Relaxed structures: amorphous SiO2/HfO2 with an oxide layer of 75% Gd and 25% Ti

Each slab has the added oxide between SiO2 below and HfO2 above. Learned potentials melted, quenched and relaxed it. DFT then relaxed only its middle, for up to 12 steps.

A slab (Gd6Hf24O109Si24Ti2), relaxed in r2SCAN:
165
Lattice="10.5 0 0 0 10.5 0 0 0 29" pbc="T T F"
O 3.696 0.195 5.193
O 1.957 2.213 5.231
O 0.95 10.071 5.28
O 6.264 9.827 5.394
O 7.103 7.134 5.567
O 8.821 9.131 5.576
Si 2.177 0.62 5.653
O 6.562 4.452 5.661
O 1.336 4.87 5.747
O 9.173 5.46 5.657
O 0.394 7.495 5.908
Si 5.102 0.3 6.05
O 3.919 3.954 6.006
Si 7.304 8.705 6.021
Si 2.313 3.588 6.097
Si 7.601 5.665 6.104
Si 10.387 9.056 6.064
O 5.554 1.892 6.169
Si 0.138 5.901 6.258
Si 5.445 3.518 6.464
O 2.238 0.575 7.262
O 4.855 10.169 7.534
O 2.057 3.175 7.645
O 6.982 8.707 7.635
O 10.259 9.547 7.607
O 7.612 5.646 7.726
O 0.058 5.784 7.872
O 5.776 3.847 8.054
Si 1.889 1.726 8.329
O 4.657 7.613 8.439
Si 5.565 8.991 8.4
O 0.335 1.472 8.726
O 2.858 5.68 8.711
Si 6.919 4.729 8.858
Si 10.296 10.442 8.935
Si 1.236 5.959 9.128
O 8.694 0.053 9.246
Si 4.253 6.303 9.396
O 1.371 7.566 9.511
O 5.729 5.61 9.631
O 2.796 1.596 9.667
O 6.165 9.508 9.819
O 8 4.13 9.872
O 0.562 9.881 10.195
O 3.124 9.537 10.257
Si 7.676 9.88 10.271
O 0.741 5.253 10.485
Si 1.691 8.76 10.502
Si 3.253 0.571 10.823
O 3.745 6.486 10.954
O 8.416 8.675 11.035
O 4.755 0.946 11.257
O 7.451 0.571 11.374
O 6.413 2.966 11.424
Si 7.734 3.931 11.483
Si 6.151 1.432 11.832
O 7.349 5.394 12.055
O 1.503 8.646 12.113
O 2.389 0.643 12.215
O 8.988 3.331 12.323
Si 3.634 5.627 12.347
O 3.709 4.021 12.367
Gd 0.221 5.372 12.602
Si 8.372 8.155 12.568
O 9.542 7.129 12.885
O 6.848 7.604 12.9
Si 1.518 10.005 13.043
O 2.286 6.022 13.2
O 4.831 6.209 13.338
Gd 8.682 1.249 13.416
O 6.294 1.384 13.434
Si 6.494 5.937 13.367
O 0.108 0.143 13.512
O 8.225 9.412 13.655
Gd 4.62 2.842 13.995
O 6.351 4.333 14.048
O 2.209 9.568 14.427
Ti 6.883 8.47 14.841
O 7.083 6.478 14.909
O 0.564 5.004 15.166
O 5.252 9.129 15.192
Gd 3.005 6.008 15.406
O 8.841 1.213 15.574
O 4.26 1.284 15.712
O 4.26 4.193 15.664
Hf 3.485 9.876 15.92
Gd 10.266 9.906 15.921
Hf 6.189 4.881 15.997
O 8.505 4.222 16.135
O 8.021 8.765 16.208
O 4.975 6.527 16.341
Si 10.093 4.535 16.351
O 1.679 0.391 16.74
O 6.424 2.953 16.719
O 2.739 7.974 16.676
O 10.479 3.074 17.054
Hf 8.302 2.233 17.183
O 10.462 8.124 17.246
Hf 4.935 1.778 17.555
O 10.214 5.58 17.666
Gd 8.387 7.308 17.841
O 4.06 10.364 17.822
O 6.684 5.659 17.925
O 9.893 0.66 18.011
O 6.834 0.89 17.969
O 2.967 5.616 17.987
Hf 1.223 1.819 18.061
O 3.1 2.582 18.061
Hf 4.821 6.988 18.247
Hf 1.522 7.367 18.275
O 6.223 8.345 18.616
O 8.449 3.438 18.985
O 5.158 3.33 19.148
O 3.385 8.04 19.199
Hf 3.238 4.226 19.368
O 8.64 8.864 19.352
O 1.12 8.992 19.407
O 1.271 3.492 19.473
Hf 6.773 4.497 19.529
Hf 10.15 4.663 19.524
Hf 3.078 9.945 19.531
Hf 6.794 10.079 19.47
Ti 9.976 10.044 19.568
O 1.502 0.837 19.868
O 4.926 5.771 19.919
O 1.134 6.103 19.92
O 4.934 0.453 20.015
O 8.44 5.872 19.964
O 8.443 0.695 20.088
O 3.162 4.737 21.594
O 6.664 4.736 21.591
O 10.159 4.735 21.593
O 3.154 9.986 21.594
O 6.659 9.986 21.594
O 10.158 9.986 21.595
O 3.163 2.014 21.794
O 6.665 2.015 21.791
O 10.162 2.014 21.793
O 3.162 7.265 21.789
O 6.66 7.264 21.786
O 10.162 7.264 21.789
Hf 1.411 0.902 22.08
Hf 4.914 0.904 22.079
Hf 8.412 0.901 22.08
Hf 1.412 6.153 22.076
Hf 4.911 6.152 22.074
Hf 8.411 6.152 22.073
Hf 3.163 3.488 23.181
Hf 6.665 3.491 23.179
Hf 10.162 3.488 23.18
Hf 3.16 8.739 23.179
Hf 6.66 8.737 23.178
Hf 10.16 8.738 23.179
O 1.413 4.783 23.549
O 4.914 4.784 23.548
O 1.411 2.342 23.608
O 4.915 2.344 23.605
O 8.413 2.345 23.605
O 8.412 4.787 23.552
O 1.411 7.593 23.601
O 4.912 7.592 23.602
O 8.409 7.594 23.598
O 1.409 10.034 23.553
O 4.908 10.035 23.551
O 8.41 10.035 23.555

A slab (Gd6Hf24O109Si24Ti2), relaxed in r2SCAN:
165
Lattice="10.5 0 0 0 10.5 0 0 0 29" pbc="T T F"
O 6.327 1.685 5.234
O 8.274 3.358 5.153
O 5.627 4.313 5.469
O 10.084 5.055 5.562
O 4.597 10.316 5.595
O 1.891 0.118 5.693
Si 6.782 3.162 5.725
O 0.167 2.249 5.868
Si 9.652 3.538 6.009
O 1.067 7.062 6.015
O 9.02 7.674 6.035
O 9.786 10.264 5.994
O 7.184 9.766 6.097
Si 5.993 0.391 6.162
O 3.271 8.268 6.234
O 3.303 5.57 6.31
Si 3.222 9.884 6.315
Si 0.534 0.724 6.397
Si 10.114 6.482 6.373
Si 8.67 9.215 6.525
Si 4.653 4.762 6.734
Si 2.508 6.942 6.727
O 6.888 3.154 7.353
O 4.352 3.371 7.571
O 9.363 3.619 7.592
O 5.704 0.952 7.686
O 5.41 5.811 7.7
O 3.261 10.345 7.867
O 0.81 0.624 8.026
O 9.987 6.098 7.965
O 8.748 9.251 8.147
Si 5.638 2.513 8.159
O 2.224 7.022 8.319
Si 9.175 4.836 8.631
O 6.569 7.898 8.645
Si 2.168 0.381 8.916
O 7.698 5.417 8.895
Si 6.348 6.304 8.9
Si 7.855 8.738 9.384
Si 2.27 7.929 9.627
O 1.66 9.464 9.702
O 5.59 2.678 9.79
O 2.666 1.474 9.962
O 7.206 10.074 10.021
O 9.556 4.367 10.141
O 3.801 8.03 10.112
O 5.495 5.966 10.246
O 8.244 2.018 10.299
O 0.289 2.179 10.305
O 8.911 8.191 10.466
O 1.341 7.194 10.743
Si 9.473 2.923 10.873
Si 7.714 0.669 11.065
Si 4.633 7.024 11.085
Si 1.629 2 11.171
Si 5.634 2.479 11.424
Gd 10.49 9.233 11.572
O 6.363 1.087 11.822
O 2.004 3.37 11.943
O 5.672 7.922 11.881
O 3.502 6.329 12.049
O 8.89 0.254 12.136
O 1.351 0.673 12.084
O 4.221 2.267 12.19
O 6.49 3.652 12.23
Si 2.008 7.014 12.256
O 9.463 2.82 12.515
O 2.028 8.583 12.74
O 1.05 6.211 13.195
Gd 3.126 0.094 13.355
Ti 3.219 3.462 13.396
Si 5.933 8.297 13.419
O 7.5 8.633 13.518
Ti 9.116 1.512 13.838
O 5.065 9.63 13.809
Si 6.585 3.581 13.883
O 2.501 2.156 14.316
O 7.493 2.246 14.299
O 5.005 3.657 14.31
O 5.329 7.186 14.464
O 7.188 4.796 14.796
O 9.269 10.062 14.797
O 2.647 4.643 14.907
O 9.058 7.213 14.924
Si 8.299 8.693 14.956
O 10.39 1.986 15.117
Gd 1.212 6.727 15.284
O 2.649 9.874 15.316
Hf 1.407 3.306 15.867
O 10.498 4.885 15.855
Gd 4.717 5.403 15.901
Gd 4.6 8.851 15.867
Hf 8.652 5.527 16.003
O 7.113 8.746 16.104
Gd 0.74 0.03 16.302
O 0.274 8.342 16.441
O 3.139 7.094 16.469
O 2.197 1.788 16.903
O 4.997 3.711 17.381
O 8.607 6.833 17.491
O 5.419 6.825 17.587
O 1.975 4.136 17.696
O 8.132 4.343 17.663
O 5.024 9.244 18.061
Hf 6.981 8.02 18.236
O 8.685 9.234 18.16
Hf 3.464 2.631 18.312
Hf 10.244 7.958 18.294
O 1.798 8.667 18.332
Hf 6.756 3.011 18.358
Hf 3.568 7.58 18.474
O 0.182 0.481 18.61
O 7.98 1.498 18.607
O 5.304 1.662 18.804
O 10.496 6.171 19.136
O 3.095 0.879 19.338
O 2.882 6.236 19.545
Hf 8.804 0.068 19.577
Hf 1.524 4.8 19.608
Hf 8.631 5.206 19.602
O 7.462 6.788 19.707
Hf 1.642 10.114 19.688
Hf 4.981 10.424 19.68
O 6.865 9.511 19.925
O 3.086 3.521 20.033
O 7.084 3.834 20.062
O 10.28 3.853 20.138
O 3.503 8.983 20.142
O 10.35 9.014 20.153
O 1.624 10.258 21.747
O 5.125 10.262 21.749
O 8.616 10.263 21.748
O 1.625 5.01 21.752
O 5.126 5.014 21.753
O 8.617 5.014 21.754
O 1.628 2.483 21.943
O 5.129 2.486 21.948
O 8.627 2.487 21.946
O 1.627 7.732 21.945
O 5.127 7.735 21.949
O 8.626 7.735 21.946
Hf 3.378 3.599 22.234
Hf 6.877 3.603 22.237
Hf 10.378 3.598 22.234
Hf 3.379 8.848 22.231
Hf 10.378 8.847 22.23
Hf 6.877 8.852 22.234
Hf 1.627 1.011 23.33
Hf 5.128 1.012 23.334
Hf 8.626 1.014 23.332
Hf 1.627 6.262 23.334
Hf 5.128 6.263 23.338
Hf 8.626 6.264 23.337
O 3.377 4.968 23.707
O 6.875 4.97 23.716
O 10.376 4.968 23.705
O 3.376 10.217 23.702
O 6.875 10.219 23.71
O 10.375 10.217 23.7
O 3.377 2.158 23.76
O 6.878 2.16 23.761
O 10.379 2.159 23.759
O 3.377 7.41 23.762
O 6.878 7.412 23.763
O 10.378 7.41 23.76

A slab (Gd6Hf24O109Si24Ti2), relaxed in r2SCAN:
165
Lattice="10.5 0 0 0 10.5 0 0 0 30" pbc="T T F"
O 10.432 10.447 5.394
O 2.629 0.649 5.494
O 0.204 5.222 5.492
O 7.85 9.579 5.517
O 2.8 4.302 5.611
O 0.784 2.546 5.672
O 5.471 4.987 5.723
O 8.093 5.905 5.682
O 9.876 7.841 5.845
O 6.049 7.687 5.876
O 5.212 10.276 5.89
Si 1.084 0.961 5.975
Si 1.238 4.073 6.073
Si 9.383 9.387 6.087
O 4.524 2.376 6.207
Si 6.55 6.152 6.189
Si 9.622 6.257 6.192
Si 4.257 4.004 6.306
Si 6.425 9.243 6.274
Si 4.026 0.804 6.363
O 1.032 0.646 7.563
O 1.184 4.244 7.684
O 9.28 9.691 7.692
O 6.723 6.075 7.784
O 9.85 6.064 7.811
O 3.598 0.367 7.896
O 4.113 4.438 7.864
O 6.734 9.429 7.877
Si 8.024 10.09 8.64
Si 2.177 0.593 8.685
O 7.815 1.216 8.73
Si 0.467 5.274 8.704
O 7.847 3.888 8.835
O 5.628 2.714 9.01
Si 7.145 5.317 9.118
Si 4.708 4.003 9.306
O 2.081 2.059 9.37
Si 7.199 2.51 9.492
O 1.488 6.291 9.525
O 10.309 4.4 9.92
O 5.726 5.104 9.912
O 2.12 10.051 9.921
O 8.179 9.436 10.084
O 7.969 6.229 10.165
O 3.585 3.83 10.452
Si 2.55 2.654 10.795
O 0.471 8.194 11.043
O 7.406 2.434 11.063
Si 1.421 6.874 11.053
O 5.922 7.514 11.275
O 4.201 9.582 11.44
Si 2.793 10.338 11.377
Si 0.118 4.269 11.512
O 3.149 1.39 11.616
Si 7.285 6.659 11.571
O 1.341 3.23 11.676
Si 8.173 9.397 11.681
O 2.752 7.192 11.922
O 0.599 5.789 11.981
Si 5.453 8.828 12.093
O 8.329 7.821 12.167
O 6.702 9.885 12.188
O 9.524 10.127 12.204
Si 0.303 9.107 12.371
O 1.703 9.962 12.546
O 9.502 4.039 12.615
O 7.318 5.577 12.737
O 5.074 2.749 13.078
Gd 7.459 3.181 13.1
Ti 3.583 7.067 13.618
O 5.007 8.343 13.575
O 0.134 8.265 13.719
O 3.948 5.287 13.756
Gd 9.429 6.178 13.803
Si 4.689 3.904 14.146
O 7.21 1.332 14.51
Gd 4.877 1.032 14.687
O 7.844 9.298 14.74
O 6.156 4.149 14.789
O 2.761 7.632 15.062
O 3.789 3.054 15.229
Si 8.164 0.277 15.271
O 9.734 0.793 15.378
Gd 1.054 9.608 15.392
O 2.953 0.291 15.496
O 8.861 3.773 15.519
O 0.276 6.167 15.481
O 5.562 6.643 15.916
O 8.272 6.692 15.919
Hf 6.658 8.22 15.967
O 5.161 9.501 16.23
Gd 7.111 4.835 16.545
O 9.798 8.761 16.729
Hf 9.344 2.395 16.793
Ti 10.013 6.901 16.84
O 7.781 0.386 16.925
O 2.356 4.666 16.892
O 5.061 1.581 16.981
Gd 3.668 6.532 16.983
Hf 3.651 3.165 17.244
Hf 3.658 10.334 17.39
O 5.093 4.484 17.539
O 1.709 9.659 17.508
O 1.389 6.927 17.684
O 7.727 2.88 17.812
O 0.401 3.096 17.823
O 7.135 8.396 17.942
O 2.703 1.604 18.218
Hf 8.78 9.651 18.374
O 9.845 0.839 18.511
Hf 6.402 1.423 18.531
O 9.735 5.648 18.464
O 3.664 8.424 18.533
Hf 1.262 4.839 18.561
O 5.045 10.409 18.942
O 5.222 6.578 19.038
Hf 1.678 8.42 19.098
O 3.17 4.351 19.202
Hf 1.015 1.549 19.317
O 10.009 8.347 19.273
Hf 5.656 8.504 19.377
O 5.684 2.874 19.574
Hf 4.986 4.719 19.689
O 7.382 10.282 19.86
O 1.42 6.578 20.07
O 1.554 10.217 20.137
O 1.147 3.325 20.226
Hf 9.599 6.623 20.198
O 7.681 6.869 20.434
O 5.449 8.563 21.44
O 10.447 5.372 21.627
O 5.384 5.242 21.653
O 0.242 1.36 21.798
O 0.167 8.269 21.774
O 2.713 8.48 21.835
O 5.525 1.515 21.892
O 2.791 5.019 21.894
O 2.731 1.362 21.98
Hf 1.89 3.226 22.122
Hf 1.684 6.681 22.141
Hf 6.717 10.175 22.128
O 7.986 4.719 22.184
Hf 1.602 10.177 22.205
Hf 6.927 6.545 22.311
O 7.961 8.571 22.355
O 8.036 1.087 22.78
Hf 4.201 8.453 23.249
Hf 6.838 3.024 23.27
Hf 9.564 4.905 23.368
Hf 4.32 5.154 23.403
Hf 9.623 8.246 23.406
Hf 4.253 1.267 23.502
Hf 9.797 1.567 23.501
O 0.561 3.23 23.648
O 3.477 3.231 23.573
O 0.37 6.657 23.71
O 3.057 6.771 23.739
O 5.549 6.983 23.686
O 5.496 9.99 23.698
O 8.43 6.597 23.829
O 2.946 10.114 23.811
O 10.469 10.142 23.854
O 8.648 3.177 24.21
O 6.009 4.51 24.19
O 5.778 1.957 24.51

A slab (Gd6Hf24O109Si24Ti2), relaxed in r2SCAN:
165
Lattice="10.5 0 0 0 10.5 0 0 0 29" pbc="T T F"
O 8.019 7.15 5.088
O 6.321 9.27 5.194
O 5.318 6.712 5.34
O 8.17 0.663 5.543
O 4.869 4.063 5.481
O 5.598 1.404 5.715
O 0.346 6.641 5.735
Si 6.573 7.713 5.666
O 3.066 2.214 5.893
Si 6.651 0.181 5.98
O 2.818 5.676 5.987
O 0.367 1.914 6.132
Si 4.449 5.534 6.081
Si 9.285 6.987 6.127
Si 4.62 2.615 6.213
O 8.524 3.012 6.313
Si 9.27 1.555 6.409
O 1.88 10.378 6.459
Si 1.857 1.486 6.691
Si 1.638 6.504 6.737
O 9.398 8.479 6.779
O 8.886 5.684 7.009
O 2.342 7.92 7.057
O 6.735 7.722 7.286
Si 8.494 4.187 7.425
O 6.513 10.289 7.578
O 9.37 0.597 7.732
O 4.791 5.529 7.676
Si 1.972 9.331 7.692
O 4.869 2.918 7.815
Si 9.541 9.507 8.035
O 7.057 4.287 8.126
O 1.124 5.967 8.204
O 2.27 1.735 8.278
Si 6.81 8.898 8.396
O 9.59 3.572 8.453
Si 5.484 4.293 8.47
O 0.569 9.319 8.528
O 3.149 9.835 8.684
O 8.316 9.017 9.021
O 5.599 8.95 9.51
Si 1.301 6.099 9.817
Si 2.493 1.521 9.895
Si 9.736 4.031 10.018
Si 4.149 9.63 9.968
O 5.603 4.527 10.069
O 0.624 4.72 10.299
O 8.367 4.868 10.346
O 2.785 6.295 10.311
O 3.893 0.733 10.419
O 0.191 7.184 10.367
O 1.246 0.564 10.459
O 2.564 2.84 10.814
Si 6.96 4.378 11.008
O 9.757 2.861 11.113
O 8.923 0.559 11.196
O 3.705 8.845 11.292
Si -0.001 0.229 11.482
O 7.165 2.81 11.458
Gd 4.363 6.417 11.816
Si 10.199 7.595 11.849
Si 8.584 2.053 11.854
O 0.181 9.173 11.943
O 6.719 5.519 12.129
O 8.592 7.477 12.107
Si 2.967 3.387 12.345
O 4.286 4.274 12.348
Gd 2.653 10.341 12.731
O 0.504 1.047 12.775
O 1.775 4.396 12.864
O 0.456 6.739 12.986
Si 7.461 6.713 13.034
O 3.073 2.025 13.293
O 6.131 7.589 13.351
O 8.619 1.947 13.451
O 3.025 6.787 13.466
Si 1.703 5.857 13.604
O 4.31 10.336 14.148
O 8.198 6.051 14.292
Ti 10.358 1.007 14.61
Gd 6.846 1.314 14.712
O 1.432 10.472 14.806
O 1.333 5.497 15.136
O 8.991 10.474 15.139
Ti 3.582 1.383 15.216
Gd 5.102 8.439 15.183
O 5.056 2.391 15.536
O 6.498 10.031 15.901
O 10.432 2.21 16.007
O 2.507 2.613 16.134
Hf 8.893 6.306 16.137
O 7.391 2.756 16.246
O 9.806 8.063 16.326
O 7.099 7.497 16.358
O 3.368 7.678 16.37
Hf 1.144 4.105 16.514
O 9.675 4.481 16.484
Gd 1.58 9.022 16.546
O 3.501 0.201 16.689
Hf 8.171 9.354 16.716
Hf 5.757 3.385 17.407
Hf 8.96 2.582 17.493
O 5.182 5.369 17.666
O 8.612 0.591 17.823
O 1.58 5.621 17.804
O 1.149 0.226 17.945
O 8.279 5.976 18.031
Hf 2.712 1.526 18.109
O 4.705 2.044 18.329
Hf 3.278 6.793 18.252
Hf 6.492 6.936 18.379
O 1.841 3.228 18.506
O 7.276 8.904 18.567
O 7.333 3.402 18.652
O 2.114 8.337 18.686
O 4.83 7.954 18.843
O 9.894 3.569 18.998
O 9.893 8.79 19.419
Gd 5.012 10.126 19.457
Hf 1.239 4.756 19.686
Hf 8.428 4.828 19.712
Hf 1.067 9.74 19.719
Hf 8.5 10.181 19.727
O 2.967 0.533 19.927
O 2.889 5.873 20.054
O 6.81 6.062 20.127
O 6.731 0.613 20.19
O 10.148 0.735 20.21
O 10.133 5.842 20.191
O 1.366 4.688 21.794
O 4.861 4.69 21.796
O 8.371 4.692 21.796
O 1.361 9.939 21.788
O 4.871 9.94 21.79
O 8.366 9.942 21.789
O 1.37 1.967 21.977
O 4.864 1.968 21.982
O 8.367 1.967 21.982
O 1.367 7.214 21.986
O 4.866 7.216 21.984
O 8.364 7.216 21.985
Hf 3.116 0.85 22.268
Hf 10.117 0.848 22.269
Hf 6.615 0.851 22.27
Hf 3.116 6.097 22.279
Hf 6.615 6.1 22.276
Hf 10.115 6.098 22.279
Hf 1.368 3.432 23.375
Hf 4.865 3.433 23.377
Hf 8.369 3.433 23.375
Hf 1.366 8.683 23.373
Hf 4.867 8.685 23.373
Hf 8.366 8.688 23.374
O 6.616 4.726 23.747
O 3.113 9.974 23.736
O 6.618 9.979 23.745
O 10.115 9.977 23.744
O 3.116 2.28 23.802
O 6.615 2.286 23.798
O 10.119 2.283 23.795
O 3.111 4.723 23.753
O 10.12 4.726 23.753
O 3.118 7.534 23.805
O 6.614 7.537 23.802
O 10.114 7.536 23.802

A slab (Gd6Hf24O109Si24Ti2), relaxed in r2SCAN:
165
Lattice="10.5 0 0 0 10.5 0 0 0 29" pbc="T T F"
O 5.676 0.878 5.022
O 5.989 3.707 5.154
O 4.788 8.552 5.238
O 7.83 5.786 5.43
O 5.156 6.067 5.785
Si 5.198 10.013 5.841
Si 5.959 2.256 5.904
Si 6.423 5.077 5.93
O -0.001 6.681 5.877
O 2.629 6.923 5.916
Si 4.192 7.309 6.144
O 2.158 2.069 6.298
O 1.403 4.589 6.294
Si 8.938 6.659 6.284
O 8.448 8.192 6.277
O 8.978 0.225 6.512
O 7.445 2.252 6.527
O 3.774 10.405 6.51
Si 1.363 6.176 6.617
O 10.113 2.678 6.82
O 6.44 9.789 6.862
O 4.737 2.256 7.004
Si 1.163 3.161 6.98
Si 3.377 1.341 7.094
Si 8.837 1.728 7.125
Si 8.029 9.513 7.07
O 6.666 4.734 7.524
O 4.245 7.67 7.742
O 8.926 6.031 7.795
O 1.363 6.406 8.245
O 6.693 7.176 8.365
O 1.645 3.34 8.536
Si 7.486 5.762 8.478
O 2.813 1.052 8.591
O 8.643 1.626 8.732
O 8.263 9.516 8.68
Si 5.213 7.354 8.982
Si 2.247 2.218 9.57
O 4.057 6.336 9.626
Si 2.379 6.438 9.612
Si 8.285 0.293 9.65
O 5.266 8.633 9.954
O 7.604 5.566 10.098
O 6.914 0.161 10.5
O 1.095 1.588 10.477
O 1.729 7.695 10.482
O 3.383 2.712 10.608
O 9.514 0.105 10.668
O 2.195 5.241 10.724
O 9.727 6.918 10.752
Si 6.277 9.242 11.071
Si 8.189 6.663 11.199
O 7.411 8.068 11.21
Si 10.295 1.329 11.33
Si 0.511 7.462 11.549
O 9.394 2.704 11.553
Si 3.428 2.625 12.235
Si 2.44 5.451 12.336
O 5.535 9.524 12.442
O 8.187 6.093 12.715
O 1.008 6.247 12.673
O 0.222 8.549 12.682
O 4.92 2.372 12.798
O 2.644 1.365 12.888
O 2.681 3.943 12.881
O 10.382 1.083 12.96
O 3.472 6.439 13.114
Si 9.352 2.437 13.191
O 5.797 5.267 13.297
Gd 4.406 0.248 13.734
O 7.94 2.054 13.763
O 10.273 3.357 14.132
Gd 6.324 3.353 14.217
Si 8.022 6.248 14.322
O 2.432 9.119 14.271
Ti 4.905 6.261 14.38
Hf 0.929 7.702 14.385
Gd 1.32 1.645 14.731
O 9.422 6.913 14.926
O 6.745 7.037 15.02
O 8.009 4.786 15.076
O 1.521 5.814 15.332
O 5.656 1.755 15.586
O 4.404 4.774 15.578
O 5.006 9.592 15.618
O 0.06 0.253 15.745
O 8.089 9.588 15.838
O 3.066 0.825 15.909
Gd 10.118 4.69 15.912
O 3.828 7.267 15.889
Hf 3.016 9.286 16.149
O 1.085 8.271 16.291
Hf 6.422 0.104 16.473
O 1.06 3.039 16.5
Ti 2.95 5.776 16.461
Si 9.29 10.424 16.573
O 8.42 1.217 17.148
Gd 7.877 7.588 17.135
Gd 4.335 2.655 17.235
O 9.841 6.524 17.729
O 9.595 9.409 17.908
O 2.828 4.308 17.957
O 2.377 6.702 18.012
O 6.487 9.185 17.974
O 9.492 3.81 18.119
O 6.188 3.897 18.063
O 2.388 9.397 18.114
O 5.869 1.214 18.203
Hf 0.823 7.924 18.312
Hf 1.205 2.857 18.439
Hf 7.746 2.715 18.509
O 2.906 1.753 18.752
O 7.664 6.314 19.09
O 0.449 1.201 19.266
Hf 9.534 5.415 19.512
O 4.519 6.49 19.518
Hf 6.218 10.271 19.633
Hf 2.469 0.055 19.662
Hf 5.985 5.22 19.675
Hf 2.778 5.504 19.671
O 7.892 1.207 19.813
Hf 9.477 10.431 19.759
O 0.726 6.56 19.868
O 0.906 4.045 20.039
O 0.759 9.27 20.113
O 4.316 9.758 20.105
O 7.857 3.962 20.154
O 4.308 4.051 20.206
O 7.883 9.193 20.208
O 2.583 5.224 21.782
O 6.081 5.227 21.782
O 9.574 5.228 21.783
O 2.582 10.474 21.783
O 6.082 10.478 21.784
O 9.575 10.479 21.784
O 2.587 2.698 21.974
O 6.087 2.701 21.98
O 9.586 2.702 21.98
O 2.588 7.949 21.975
O 6.088 7.951 21.98
O 9.586 7.953 21.98
Hf 0.837 3.815 22.266
Hf 4.337 3.816 22.267
Hf 7.835 3.818 22.269
Hf 0.837 9.065 22.267
Hf 4.338 9.065 22.268
Hf 7.836 9.068 22.271
Hf 2.587 1.229 23.366
Hf 6.087 1.23 23.369
Hf 9.586 1.232 23.369
Hf 2.587 6.478 23.365
Hf 6.087 6.478 23.368
Hf 9.586 6.481 23.368
O 0.834 5.186 23.735
O 4.337 5.184 23.738
O 7.832 5.188 23.741
O 0.834 10.436 23.736
O 4.337 10.435 23.739
O 7.832 10.439 23.744
O 0.839 2.377 23.793
O 4.335 2.377 23.794
O 7.838 2.38 23.795
O 0.839 7.626 23.792
O 4.336 7.626 23.794
O 7.838 7.63 23.796
